Relaxed structures from a DFT study of Mo on W's site beside a vacancy of S in free-standing monolayer 2H-WS2

They can include metastable forms and reference structures, such as a clean host or a free molecule. Learned potentials proposed many of the starting structures, and made any amorphous part.

A slab (MoS71W35, charge +2, net moment 2 μB), relaxed in r2SCAN+rVV10:
107
Lattice="19.0199 0 0 -9.5099 16.4717 0 0 0 19" pbc="T T F"
S -0.002 1.831 7.855
S 3.158 1.849 7.945
S 15.86 1.845 7.934
S -1.597 4.567 7.931
S 1.6 4.559 7.938
S -7.944 15.553 7.95
S 7.949 15.556 7.946
S 6.336 1.834 8
S 9.506 1.837 8.011
S 12.685 1.839 7.997
S 4.755 4.577 7.999
S 7.927 4.58 8.018
S 11.094 4.575 8.016
S 14.257 4.578 7.995
S -3.175 7.314 7.995
S -0.004 7.324 7.977
S 3.177 7.318 7.998
S 6.343 7.317 8.017
S 9.506 7.322 8.024
S 12.678 7.323 8.015
S -4.763 10.065 8.01
S -1.586 10.069 7.997
S 1.588 10.063 7.997
S 4.756 10.064 8.011
S 7.929 10.066 8.017
S 11.093 10.062 8.018
S -6.344 12.813 8
S -3.172 12.807 8
S -0.004 12.813 7.998
S 3.174 12.812 7.998
S 6.347 12.807 7.999
S 9.508 12.811 8.001
S -4.757 15.557 7.981
S -1.583 15.563 8
S 1.585 15.557 7.998
S 4.752 15.558 7.98
W -1.523 2.719 9.444
W 3.137 0.014 9.512
W 15.886 0.01 9.507
Mo 0 0.078 9.471
W 1.513 2.713 9.456
W 4.734 2.743 9.55
W 14.293 2.745 9.544
W -3.158 5.47 9.544
W 0.004 5.458 9.504
W 3.154 5.477 9.548
W 7.928 13.75 9.549
W 6.327 0 9.555
W 9.514 0.002 9.565
W 12.686 0.006 9.552
W 7.915 2.748 9.573
W 11.101 2.74 9.571
W 6.329 5.482 9.576
W 9.514 5.489 9.583
W 12.684 5.489 9.573
W -4.748 8.233 9.571
W -1.587 8.229 9.551
W 1.58 8.222 9.551
W 4.755 8.23 9.572
W 7.92 8.24 9.583
W 11.096 8.233 9.583
W -6.345 10.989 9.573
W -3.172 10.977 9.564
W 0.004 10.979 9.559
W 3.166 10.984 9.564
W 6.342 10.984 9.572
W 9.512 10.993 9.576
W -7.93 13.744 9.551
W -4.759 13.736 9.555
W -1.59 13.731 9.56
W 1.587 13.725 9.559
W 4.764 13.735 9.553
S 3.064 1.831 11.062
S 6.311 1.824 11.121
S 9.507 1.828 11.131
S 12.713 1.83 11.117
S 15.959 1.828 11.057
S -1.533 4.494 11.058
S 1.531 4.492 11.063
S 4.726 4.562 11.121
S 7.919 4.572 11.14
S 11.105 4.567 11.139
S 14.287 4.562 11.116
S -3.152 7.295 11.117
S -0.004 7.281 11.094
S 3.153 7.301 11.119
S 6.331 7.314 11.14
S 9.507 7.322 11.145
S 12.692 7.318 11.138
S -4.755 10.068 11.131
S -1.58 10.058 11.12
S 1.582 10.053 11.12
S 4.747 10.069 11.13
S 7.925 10.078 11.14
S 11.097 10.073 11.139
S -6.346 12.837 11.121
S -3.176 12.815 11.121
S -0.003 12.812 11.121
S 3.178 12.821 11.121
S 6.348 12.834 11.119
S 9.506 12.841 11.12
S -7.965 15.634 11.069
S -4.79 15.576 11.102
S -1.592 15.562 11.121
S 1.596 15.556 11.12
S 4.786 15.578 11.096
S 7.967 15.64 11.069

A slab (MoS71W35, charge +1, net moment 1 μB), relaxed in r2SCAN+rVV10:
107
Lattice="19.0199 0 0 -9.5099 16.4717 0 0 0 19" pbc="T T F"
S -0.001 1.83 7.863
S 3.156 1.848 7.941
S 15.863 1.847 7.945
S -1.599 4.562 7.939
S 1.597 4.563 7.937
S 6.335 1.837 7.996
S 9.511 1.836 8.009
S 12.686 1.837 8.001
S 4.758 4.577 7.994
S 7.926 4.578 8.012
S 11.095 4.578 8.014
S 14.262 4.576 7.999
S -3.175 7.315 7.997
S 0 7.323 7.977
S 3.174 7.316 7.995
S 6.342 7.321 8.011
S 9.51 7.322 8.019
S 12.678 7.32 8.014
S -4.759 10.064 8.008
S -1.587 10.066 7.996
S 1.588 10.067 7.996
S 4.759 10.066 8.008
S 7.927 10.066 8.014
S 11.093 10.066 8.014
S -6.347 12.811 7.999
S -3.172 12.811 7.997
S 0.001 12.813 7.997
S 3.173 12.812 7.999
S 6.346 12.812 8.001
S 9.509 12.812 8.002
S -7.948 15.556 7.95
S -4.756 15.557 7.98
S -1.584 15.56 7.998
S 1.586 15.561 8
S 4.756 15.558 7.985
S 7.946 15.556 7.953
W 3.136 0.012 9.51
W 15.884 0.013 9.515
Mo 0 0.075 9.474
W -1.519 2.716 9.456
W 1.519 2.717 9.453
W 4.729 2.744 9.544
W 14.29 2.744 9.549
W -3.157 5.473 9.547
W 0 5.459 9.505
W 3.157 5.473 9.543
W -1.583 8.226 9.549
W 1.584 8.226 9.548
W 6.331 0.004 9.55
W 9.51 0.003 9.562
W 12.69 0.004 9.555
W 7.917 2.744 9.567
W 11.103 2.745 9.57
W 6.334 5.487 9.568
W 9.51 5.49 9.577
W 12.686 5.486 9.572
W -4.751 8.232 9.568
W 4.751 8.232 9.566
W 7.923 8.237 9.577
W 11.097 8.237 9.578
W -6.343 10.986 9.569
W -3.169 10.981 9.561
W 0 10.98 9.556
W 3.17 10.981 9.562
W 6.343 10.987 9.57
W 9.51 10.991 9.572
W -7.931 13.748 9.55
W -4.761 13.735 9.551
W -1.588 13.728 9.557
W 1.588 13.728 9.558
W 4.761 13.735 9.555
W 7.932 13.748 9.552
S 3.065 1.83 11.059
S 6.31 1.828 11.113
S 9.509 1.828 11.127
S 12.709 1.828 11.118
S 15.956 1.83 11.064
S -1.533 4.496 11.063
S 1.534 4.496 11.061
S 4.732 4.563 11.113
S 7.917 4.571 11.132
S 11.101 4.571 11.134
S 14.288 4.564 11.118
S -3.153 7.301 11.115
S 0.001 7.283 11.093
S 3.154 7.299 11.113
S 6.331 7.317 11.131
S 9.509 7.321 11.137
S 12.689 7.318 11.134
S -4.751 10.068 11.126
S -1.582 10.057 11.115
S 1.581 10.057 11.115
S 4.751 10.067 11.126
S 7.924 10.074 11.134
S 11.096 10.075 11.134
S -6.347 12.835 11.116
S -3.176 12.818 11.116
S -0.001 12.812 11.118
S 3.175 12.818 11.119
S 6.348 12.834 11.119
S 9.511 12.838 11.118
S -7.964 15.636 11.069
S -4.787 15.577 11.095
S -1.595 15.56 11.116
S 1.593 15.559 11.118
S 4.787 15.577 11.1
S 7.966 15.635 11.071

A slab (MoS71W35), relaxed in r2SCAN+rVV10:
107
Lattice="19.0199 0 0 -9.5099 16.4717 0 0 0 19" pbc="T T F"
S 0 1.83 7.855
S 3.157 1.848 7.94
S 15.862 1.847 7.941
S -1.6 4.563 7.937
S 1.599 4.563 7.936
S -7.946 15.553 7.946
S 7.945 15.553 7.947
S 6.336 1.837 7.997
S 9.51 1.836 8.01
S 12.684 1.837 7.998
S 4.759 4.577 7.995
S 7.926 4.578 8.015
S 11.094 4.578 8.016
S 14.26 4.577 7.996
S -3.176 7.317 7.995
S 0 7.325 7.976
S 3.175 7.317 7.995
S 6.343 7.321 8.015
S 9.51 7.321 8.021
S 12.677 7.32 8.015
S -4.76 10.064 8.009
S -1.588 10.066 7.998
S 1.588 10.067 7.998
S 4.759 10.064 8.009
S 7.926 10.065 8.016
S 11.093 10.065 8.016
S -6.347 12.81 7.998
S -3.172 12.81 7.999
S 0 12.812 8
S 3.172 12.81 7.999
S 6.346 12.81 7.999
S 9.509 12.809 7.999
S -4.754 15.556 7.98
S -1.585 15.56 7.999
S 1.585 15.56 8
S 4.754 15.556 7.981
W 3.136 0.012 9.508
W 15.883 0.012 9.51
Mo 0 0.075 9.465
W -1.516 2.715 9.45
W 1.515 2.715 9.45
W 4.729 2.744 9.545
W 14.29 2.744 9.546
W -3.159 5.472 9.545
W 0 5.459 9.503
W 3.158 5.472 9.544
W -7.934 13.748 9.548
W 7.934 13.748 9.549
W 6.329 0.005 9.553
W 9.51 0.002 9.565
W 12.69 0.005 9.554
W 7.917 2.744 9.571
W 11.103 2.744 9.572
W 6.333 5.487 9.572
W 9.51 5.489 9.582
W 12.686 5.487 9.573
W -4.751 8.231 9.571
W -1.584 8.226 9.551
W 1.583 8.226 9.551
W 4.75 8.231 9.571
W 7.924 8.237 9.582
W 11.096 8.237 9.582
W -6.343 10.987 9.572
W -3.171 10.981 9.564
W 0 10.978 9.56
W 3.171 10.981 9.565
W 6.342 10.987 9.572
W 9.51 10.989 9.574
W -4.763 13.733 9.553
W -1.588 13.729 9.561
W 1.588 13.729 9.561
W 4.762 13.733 9.554
S 3.063 1.83 11.06
S 6.308 1.829 11.119
S 9.509 1.829 11.131
S 12.711 1.829 11.12
S 15.957 1.83 11.061
S -1.533 4.494 11.062
S 1.533 4.494 11.062
S 4.731 4.562 11.119
S 7.916 4.57 11.138
S 11.102 4.57 11.139
S 14.289 4.562 11.12
S -3.154 7.298 11.118
S 0 7.28 11.094
S 3.153 7.297 11.118
S 6.331 7.317 11.138
S 9.509 7.321 11.145
S 12.688 7.317 11.139
S -4.753 10.067 11.131
S -1.583 10.055 11.12
S 1.582 10.055 11.12
S 4.752 10.067 11.131
S 7.924 10.075 11.139
S 11.096 10.075 11.139
S -6.351 12.836 11.12
S -3.178 12.819 11.121
S -0.001 12.811 11.122
S 3.177 12.818 11.122
S 6.35 12.836 11.121
S 9.51 12.839 11.121
S -7.966 15.637 11.069
S -4.79 15.577 11.096
S -1.596 15.561 11.121
S 1.595 15.561 11.121
S 4.789 15.577 11.098
S 7.966 15.637 11.069

A slab (MoS71W35), relaxed in HSE06:
107
Lattice="18.9535 0 0 -9.4768 16.4142 0 0 0 19" pbc="T T F"
S 0 1.82 7.862
S 3.145 1.843 7.942
S 15.808 1.843 7.943
S -1.595 4.545 7.94
S 1.595 4.545 7.939
S -7.923 15.502 7.95
S 6.314 1.831 7.998
S 9.477 1.83 8.011
S 12.64 1.831 7.999
S 4.743 4.562 7.997
S 7.898 4.562 8.017
S 11.055 4.562 8.017
S 14.21 4.561 7.998
S -3.165 7.29 7.997
S 0 7.299 7.977
S 3.165 7.291 7.997
S 6.321 7.295 8.017
S 9.477 7.296 8.023
S 12.632 7.295 8.017
S -4.744 10.029 8.011
S -1.583 10.031 7.999
S 1.583 10.031 7.999
S 4.744 10.029 8.011
S 7.899 10.03 8.017
S 11.054 10.03 8.017
S -6.326 12.766 8
S -3.161 12.765 8
S 0 12.768 8.001
S 3.161 12.766 8
S 6.325 12.766 8
S 9.477 12.765 8
S -4.738 15.502 7.981
S -1.579 15.506 8
S 1.579 15.506 8
S 4.738 15.502 7.981
S 7.923 15.501 7.95
W -1.511 2.704 9.45
W 1.511 2.704 9.449
W 3.124 0.012 9.505
W 6.307 0.005 9.549
W 12.646 0.005 9.55
W 15.829 0.012 9.506
Mo 0 0.074 9.462
W 4.713 2.735 9.543
W 14.241 2.735 9.544
W 0 5.439 9.501
W -3.148 5.453 9.543
W 3.148 5.453 9.542
W -1.578 8.197 9.548
W 1.578 8.197 9.547
W -7.908 13.702 9.546
W -4.747 13.685 9.55
W 7.908 13.702 9.546
W 9.477 0.002 9.561
W 7.889 2.735 9.568
W 11.064 2.735 9.568
W 6.312 5.468 9.57
W 9.477 5.47 9.579
W 12.642 5.468 9.57
W -4.734 8.202 9.568
W 4.734 8.202 9.567
W 7.896 8.208 9.579
W 11.057 8.208 9.579
W -6.321 10.949 9.569
W -3.16 10.943 9.561
W 0 10.94 9.556
W 3.16 10.943 9.561
W 6.321 10.949 9.569
W 9.477 10.951 9.571
W -1.583 13.681 9.557
W 1.582 13.681 9.557
W 4.746 13.685 9.55
S 3.054 1.823 11.055
S 6.287 1.822 11.111
S 9.477 1.822 11.123
S 12.666 1.822 11.112
S 15.899 1.822 11.055
S -1.528 4.48 11.056
S 1.528 4.48 11.056
S 4.715 4.546 11.112
S 14.238 4.546 11.113
S 7.889 4.554 11.131
S 11.064 4.554 11.131
S -3.143 7.272 11.111
S 0 7.255 11.086
S 3.142 7.272 11.11
S 6.309 7.292 11.131
S 9.477 7.295 11.138
S 12.644 7.292 11.131
S -4.736 10.032 11.123
S -1.577 10.02 11.111
S 1.577 10.02 11.111
S 4.736 10.032 11.123
S 7.896 10.041 11.132
S 11.057 10.041 11.132
S -6.329 12.792 11.112
S -3.167 12.774 11.112
S 0 12.767 11.113
S 3.166 12.774 11.113
S 6.329 12.792 11.113
S 9.477 12.795 11.115
S -4.774 15.523 11.088
S -1.59 15.506 11.112
S 1.59 15.506 11.112
S 4.774 15.523 11.089
S -7.941 15.585 11.06
S 7.941 15.585 11.06

A slab (MoS71W35, charge -1, net moment 1 μB), relaxed in r2SCAN+rVV10:
107
Lattice="19.0199 0 0 -9.5099 16.4717 0 0 0 19" pbc="T T F"
S 0 1.813 7.851
S -1.598 4.572 7.937
S 1.598 4.574 7.936
S -7.904 15.531 7.918
S 7.902 15.53 7.917
S 3.149 1.846 7.958
S 6.332 1.836 8.01
S 9.51 1.836 8.026
S 12.687 1.837 8.01
S 15.872 1.846 7.958
S 4.756 4.573 8.006
S 7.924 4.573 8.028
S 11.096 4.573 8.028
S 14.264 4.573 8.007
S -3.174 7.317 7.999
S 0 7.341 7.971
S 3.174 7.318 7.998
S 6.34 7.315 8.02
S 9.51 7.314 8.028
S 12.68 7.315 8.021
S -4.755 10.061 8.011
S -1.588 10.073 8.001
S 1.587 10.073 8
S 4.754 10.061 8.011
S 7.923 10.057 8.013
S 11.096 10.057 8.014
S -6.334 12.8 7.993
S -3.168 12.813 8.005
S -0.001 12.818 8.008
S 3.167 12.813 8.004
S 6.333 12.8 7.992
S 9.51 12.799 7.985
S -4.749 15.559 7.988
S -1.584 15.563 8.013
S 1.583 15.563 8.012
S 4.748 15.559 7.987
Mo -0.003 0.005 9.41
W 3.138 0.009 9.513
W 15.881 0.008 9.512
W -1.474 2.749 9.46
W 1.475 2.752 9.458
W 0 5.482 9.501
W 3.152 5.476 9.55
W -7.927 13.74 9.53
W 7.926 13.739 9.53
W 6.329 0.004 9.566
W 9.51 0.002 9.58
W 12.69 0.004 9.565
W 4.722 2.744 9.554
W 7.914 2.742 9.586
W 11.106 2.742 9.586
W 14.298 2.743 9.554
W -3.152 5.475 9.55
W 6.33 5.486 9.582
W 9.51 5.486 9.592
W 12.69 5.485 9.582
W -4.748 8.23 9.575
W -1.583 8.233 9.552
W 1.583 8.233 9.552
W 4.748 8.23 9.574
W 7.922 8.233 9.584
W 11.097 8.233 9.584
W -6.339 10.983 9.57
W -3.17 10.983 9.568
W 0 10.983 9.564
W 3.169 10.983 9.567
W 6.339 10.983 9.569
W 9.51 10.984 9.566
W -4.761 13.731 9.557
W -1.588 13.73 9.571
W 1.587 13.73 9.57
W 4.76 13.731 9.556
S 3.037 1.84 11.06
S 6.301 1.828 11.132
S 9.51 1.829 11.145
S 12.719 1.828 11.132
S 15.982 1.838 11.06
S -1.516 4.513 11.078
S 1.516 4.514 11.078
S 4.723 4.561 11.126
S 7.914 4.571 11.149
S 11.106 4.571 11.149
S 14.297 4.561 11.127
S -3.15 7.301 11.122
S 0 7.294 11.096
S 3.149 7.301 11.121
S 6.329 7.318 11.143
S 9.51 7.321 11.149
S 12.691 7.318 11.143
S -4.752 10.067 11.133
S -1.583 10.059 11.123
S 1.582 10.059 11.123
S 4.751 10.067 11.132
S 7.925 10.076 11.135
S 11.094 10.076 11.135
S -6.355 12.833 11.116
S -3.18 12.818 11.127
S 0 12.811 11.13
S 3.179 12.818 11.127
S 6.353 12.832 11.115
S 9.509 12.838 11.103
S -7.977 15.621 11.054
S -4.794 15.575 11.103
S -1.597 15.559 11.134
S 1.596 15.559 11.134
S 4.793 15.574 11.102
S 7.974 15.62 11.055

A slab (MoS71W35, charge -1, net moment 1 μB), relaxed in HSE06:
107
Lattice="18.9535 0 0 -9.4768 16.4142 0 0 0 19" pbc="T T F"
S 0 1.8 7.857
S -1.594 4.554 7.937
S 1.594 4.554 7.938
S -7.874 15.478 7.919
S 7.874 15.478 7.918
S 3.138 1.841 7.962
S 6.311 1.831 8.014
S 9.476 1.83 8.03
S 12.642 1.831 8.013
S 15.815 1.841 7.96
S 4.74 4.558 8.01
S 7.896 4.558 8.032
S 11.056 4.558 8.031
S 14.213 4.558 8.009
S -3.164 7.291 8
S 0 7.316 7.971
S 3.164 7.291 8.001
S 6.318 7.29 8.023
S 9.476 7.288 8.03
S 12.635 7.29 8.023
S -4.738 10.026 8.012
S -1.582 10.039 8.002
S 1.581 10.039 8.002
S 4.738 10.026 8.013
S 7.896 10.022 8.015
S 11.057 10.022 8.015
S -6.311 12.756 7.994
S -3.156 12.769 8.006
S 0 12.774 8.01
S 3.156 12.769 8.006
S 6.31 12.756 7.993
S 9.477 12.755 7.985
S -4.732 15.506 7.991
S -1.578 15.51 8.016
S 1.577 15.51 8.015
S 4.731 15.506 7.99
Mo -9.477 16.412 9.404
W 3.129 0.011 9.512
W 15.824 0.01 9.51
W -1.471 2.74 9.455
W 1.47 2.74 9.456
W -3.142 5.456 9.547
W 0 5.462 9.496
W 3.141 5.456 9.548
W -1.577 8.204 9.548
W 1.577 8.204 9.548
W -7.899 13.692 9.526
W 7.899 13.692 9.526
W 6.307 0.005 9.565
W 9.477 0.003 9.579
W 12.646 0.005 9.564
W 4.707 2.736 9.554
W 7.886 2.734 9.585
W 11.067 2.734 9.585
W 14.246 2.736 9.552
W 6.308 5.467 9.581
W 9.477 5.468 9.59
W 12.645 5.467 9.58
W -4.732 8.202 9.571
W 4.731 8.202 9.572
W 7.895 8.205 9.582
W 11.058 8.205 9.582
W -6.317 10.945 9.566
W -3.159 10.945 9.565
W 0 10.945 9.561
W 3.158 10.945 9.565
W 6.317 10.945 9.566
W 9.477 10.946 9.562
W -4.744 13.684 9.554
W -1.582 13.683 9.569
W 1.581 13.683 9.568
W 4.743 13.684 9.553
S -7.95 15.566 11.044
S 7.949 15.566 11.044
S 3.029 1.834 11.054
S 6.279 1.823 11.127
S 9.477 1.823 11.14
S 12.674 1.823 11.126
S 15.924 1.834 11.053
S -1.51 4.498 11.07
S 1.509 4.498 11.07
S 4.706 4.547 11.121
S 14.247 4.547 11.12
S 7.887 4.556 11.143
S 11.067 4.556 11.143
S -3.138 7.275 11.113
S 0 7.267 11.086
S 3.138 7.276 11.114
S 6.307 7.294 11.137
S 9.477 7.297 11.142
S 12.647 7.294 11.136
S -4.735 10.032 11.125
S -1.577 10.023 11.115
S 1.577 10.023 11.115
S 4.735 10.033 11.125
S 7.898 10.042 11.128
S 11.055 10.042 11.128
S -6.333 12.788 11.107
S -3.169 12.773 11.12
S 0 12.767 11.123
S 3.168 12.774 11.12
S 6.333 12.788 11.107
S 9.476 12.795 11.094
S -4.777 15.52 11.097
S -1.591 15.505 11.128
S 1.591 15.506 11.128
S 4.777 15.521 11.096

A slab (MoS71W35, charge -2, net moment 2 μB), relaxed in r2SCAN+rVV10:
107
Lattice="19.0199 0 0 -9.5099 16.4717 0 0 0 19" pbc="T T F"
S -0.001 1.822 7.856
S 3.186 1.829 7.926
S 15.833 1.829 7.927
S -1.597 4.589 7.924
S 1.595 4.589 7.923
S -7.905 15.539 7.922
S 7.904 15.54 7.923
S 6.344 1.833 7.996
S 9.51 1.833 8.015
S 12.675 1.833 7.997
S 4.76 4.578 7.993
S 7.927 4.577 8.018
S 11.093 4.577 8.018
S 14.259 4.578 7.994
S -3.174 7.323 7.996
S -0.001 7.331 7.978
S 3.173 7.323 7.995
S 6.341 7.323 8.017
S 9.51 7.322 8.024
S 12.678 7.323 8.018
S -4.756 10.065 8.013
S -1.586 10.07 8.003
S 1.585 10.07 8.003
S 4.755 10.065 8.013
S 7.924 10.067 8.017
S 11.095 10.067 8.017
S -6.336 12.807 7.996
S -3.165 12.807 8.003
S 0 12.811 8.007
S 3.165 12.808 8.004
S 6.335 12.807 7.997
S 9.509 12.813 7.995
S -4.741 15.551 7.979
S -1.579 15.555 8.004
S 1.579 15.555 8.004
S 4.741 15.551 7.98
Mo 0 0.023 9.428
W -1.547 2.727 9.425
W 1.547 2.727 9.424
W 3.155 0.012 9.503
W 15.864 0.012 9.505
W 4.734 2.738 9.536
W 14.286 2.738 9.538
W -3.154 5.476 9.537
W -0.001 5.464 9.5
W 3.153 5.476 9.536
W -7.925 13.752 9.536
W 7.924 13.752 9.537
W 6.338 -0.001 9.554
W 9.51 -0.001 9.571
W 12.682 -0.001 9.556
W 7.919 2.743 9.573
W 11.101 2.743 9.574
W 6.333 5.487 9.571
W 9.51 5.49 9.583
W 12.687 5.487 9.572
W -4.749 8.233 9.573
W -1.582 8.232 9.554
W 1.581 8.232 9.553
W 4.748 8.232 9.572
W 7.923 8.239 9.582
W 11.096 8.239 9.583
W -6.339 10.988 9.573
W -3.168 10.981 9.57
W 0 10.979 9.567
W 3.167 10.982 9.57
W 6.338 10.988 9.573
W 9.509 10.994 9.571
W -4.754 13.731 9.555
W -1.585 13.727 9.568
W 1.585 13.727 9.568
W 4.753 13.731 9.556
S 3.066 1.833 11.057
S 6.308 1.827 11.118
S 9.509 1.828 11.134
S 12.711 1.827 11.119
S 15.954 1.833 11.058
S -1.535 4.487 11.059
S 1.534 4.487 11.058
S 4.725 4.559 11.108
S 7.915 4.571 11.138
S 11.104 4.571 11.138
S 14.294 4.559 11.11
S -3.151 7.295 11.118
S 0 7.279 11.092
S 3.15 7.295 11.117
S 6.33 7.316 11.137
S 9.509 7.323 11.144
S 12.689 7.317 11.138
S -4.752 10.067 11.134
S -1.583 10.055 11.127
S 1.582 10.055 11.127
S 4.751 10.067 11.133
S 7.925 10.08 11.137
S 11.094 10.08 11.137
S -6.35 12.84 11.118
S -3.176 12.817 11.127
S -0.001 12.81 11.13
S 3.175 12.817 11.128
S 6.35 12.839 11.118
S 9.51 12.852 11.107
S -7.964 15.638 11.061
S -4.784 15.576 11.095
S -1.594 15.559 11.127
S 1.593 15.559 11.128
S 4.783 15.576 11.096
S 7.964 15.638 11.062

A slab (MoS71W35, charge -2), relaxed in r2SCAN+rVV10:
107
Lattice="19.0199 0 0 -9.5099 16.4717 0 0 0 19" pbc="T T F"
S 0.003 1.811 7.84
S -1.595 4.587 7.942
S 1.596 4.595 7.935
S -7.899 15.51 7.9
S 7.894 15.507 7.896
S 3.128 1.85 7.969
S 6.324 1.836 8.018
S 9.51 1.836 8.037
S 12.696 1.836 8.019
S 15.894 1.85 7.971
S 4.749 4.57 8.017
S 7.922 4.569 8.042
S 11.1 4.569 8.043
S 14.273 4.569 8.02
S -3.173 7.318 8.007
S 3.173 7.321 8.004
S 6.338 7.309 8.031
S 9.511 7.305 8.04
S 12.683 7.308 8.033
S -0.001 7.362 7.966
S 7.922 10.046 8.018
S 11.099 10.046 8.019
S -4.754 10.057 8.017
S -1.589 10.081 8.004
S 1.587 10.081 8.003
S 4.753 10.058 8.015
S -6.331 12.791 7.988
S -3.168 12.815 8.006
S -0.001 12.823 8.011
S 3.165 12.814 8.004
S 6.329 12.79 7.987
S 9.51 12.782 7.976
S -4.752 15.559 7.985
S -1.585 15.566 8.019
S 1.583 15.566 8.018
S 4.749 15.558 7.982
Mo 9.5 16.451 9.364
W -1.417 2.787 9.477
W 1.425 2.801 9.469
W 0.002 5.515 9.504
W -7.928 13.73 9.518
W 7.925 13.729 9.517
W -6.389 16.461 9.504
W 6.386 16.457 9.502
W 6.323 0.001 9.57
W 9.509 0.001 9.588
W 12.695 0 9.569
W 4.71 2.739 9.559
W 7.909 2.737 9.596
W 11.111 2.736 9.597
W 14.311 2.737 9.561
W -3.145 5.48 9.56
W 3.146 5.483 9.557
W 6.324 5.481 9.593
W 9.51 5.48 9.605
W 12.697 5.48 9.595
W -4.745 8.23 9.583
W -1.581 8.243 9.556
W 1.581 8.244 9.555
W 4.746 8.231 9.581
W 7.921 8.227 9.593
W 11.1 8.227 9.594
W -6.339 10.98 9.573
W -3.171 10.986 9.572
W -0.001 10.989 9.567
W 3.17 10.987 9.57
W 6.338 10.979 9.571
W 9.509 10.974 9.565
W -4.762 13.731 9.554
W -1.589 13.732 9.574
W 1.587 13.732 9.574
W 4.76 13.731 9.553
S 3.004 1.839 11.048
S -8.001 15.619 11.038
S 7.993 15.615 11.042
S 6.289 1.823 11.139
S 12.73 1.821 11.14
S 16.016 1.833 11.051
S -1.498 4.537 11.101
S 1.502 4.541 11.101
S 4.712 4.555 11.133
S 14.309 4.553 11.135
S -3.145 7.306 11.13
S 0.001 7.315 11.103
S 3.146 7.308 11.128
S -4.752 10.07 11.138
S -1.583 10.068 11.127
S 1.583 10.068 11.126
S 4.751 10.07 11.136
S 7.924 10.073 11.139
S 11.095 10.073 11.139
S -6.358 12.834 11.114
S -3.184 12.822 11.13
S -0.001 12.816 11.134
S 3.182 12.822 11.128
S 6.355 12.833 11.113
S 9.509 12.834 11.092
S -4.808 15.574 11.1
S -1.601 15.56 11.14
S 1.599 15.559 11.139
S 4.805 15.572 11.099
S 9.51 1.825 11.154
S 7.91 4.565 11.159
S 11.11 4.564 11.16
S 6.325 7.315 11.152
S 9.51 7.317 11.159
S 12.695 7.314 11.153

A slab (MoS71W35), relaxed in rev-vdW-DF2:
107
Lattice="19.0394 0 0 -9.5197 16.4886 0 0 0 19" pbc="T T F"
S 0 1.83 7.843
S 3.161 1.851 7.928
S 15.878 1.851 7.929
S -1.602 4.568 7.926
S 1.601 4.568 7.925
S -7.955 15.57 7.934
S 7.955 15.57 7.935
S 6.343 1.839 7.983
S 9.52 1.838 7.997
S 12.696 1.839 7.985
S 4.764 4.582 7.983
S 7.934 4.583 8.002
S 11.105 4.583 8.002
S 14.275 4.582 7.984
S -3.179 7.325 7.983
S 0 7.332 7.964
S 3.179 7.325 7.982
S 6.35 7.329 8.002
S 9.52 7.329 8.008
S 12.69 7.328 8.002
S -4.765 10.074 7.996
S -1.59 10.077 7.985
S 1.59 10.077 7.985
S 4.765 10.075 7.996
S 7.935 10.075 8.002
S 11.104 10.075 8.002
S -6.353 12.823 7.985
S -3.175 12.823 7.986
S 0 12.826 7.987
S 3.175 12.824 7.986
S 6.353 12.824 7.986
S 9.52 12.822 7.985
S -4.759 15.572 7.967
S -1.586 15.576 7.986
S 1.586 15.576 7.987
S 4.759 15.572 7.969
W 3.139 0.013 9.508
W 15.9 0.013 9.51
Mo 0 0.075 9.465
W -1.517 2.717 9.453
W 1.517 2.717 9.453
W 4.735 2.746 9.545
W 14.304 2.747 9.547
W -3.162 5.479 9.545
W 0 5.464 9.504
W 3.162 5.479 9.545
W -7.942 13.763 9.548
W 7.942 13.763 9.548
W 6.336 0.006 9.552
W 9.52 0.002 9.565
W 12.703 0.006 9.554
W 7.925 2.747 9.571
W 11.114 2.747 9.572
W 6.34 5.493 9.572
W 9.52 5.495 9.581
W 12.699 5.493 9.573
W -4.755 8.24 9.571
W -1.586 8.234 9.551
W 1.585 8.234 9.551
W 4.755 8.24 9.57
W 7.932 8.246 9.581
W 11.107 8.246 9.581
W -6.349 10.999 9.571
W -3.174 10.993 9.564
W 0 10.99 9.56
W 3.174 10.993 9.565
W 6.349 10.999 9.571
W 9.52 11.001 9.573
W -4.768 13.747 9.553
W -1.589 13.743 9.56
W 1.59 13.743 9.561
W 4.768 13.747 9.554
S 3.069 1.832 11.074
S 6.316 1.831 11.131
S 9.52 1.831 11.143
S 12.723 1.831 11.133
S 15.971 1.832 11.075
S -1.536 4.5 11.076
S 1.536 4.5 11.075
S 4.737 4.567 11.131
S 14.303 4.567 11.132
S -3.157 7.306 11.131
S 0 7.288 11.107
S 3.157 7.306 11.131
S -4.757 10.078 11.143
S -1.584 10.066 11.132
S 1.584 10.066 11.132
S 4.757 10.078 11.143
S -6.357 12.85 11.132
S -3.181 12.832 11.133
S 0 12.825 11.134
S 3.181 12.832 11.134
S 6.357 12.85 11.133
S 9.52 12.852 11.133
S -4.795 15.594 11.108
S -1.597 15.577 11.133
S 1.597 15.577 11.133
S 4.795 15.594 11.11
S -7.976 15.653 11.08
S 7.977 15.653 11.081
S 7.925 4.576 11.15
S 11.114 4.576 11.151
S 6.338 7.325 11.15
S 9.52 7.329 11.157
S 12.701 7.325 11.151
S 7.933 10.086 11.151
S 11.107 10.086 11.151
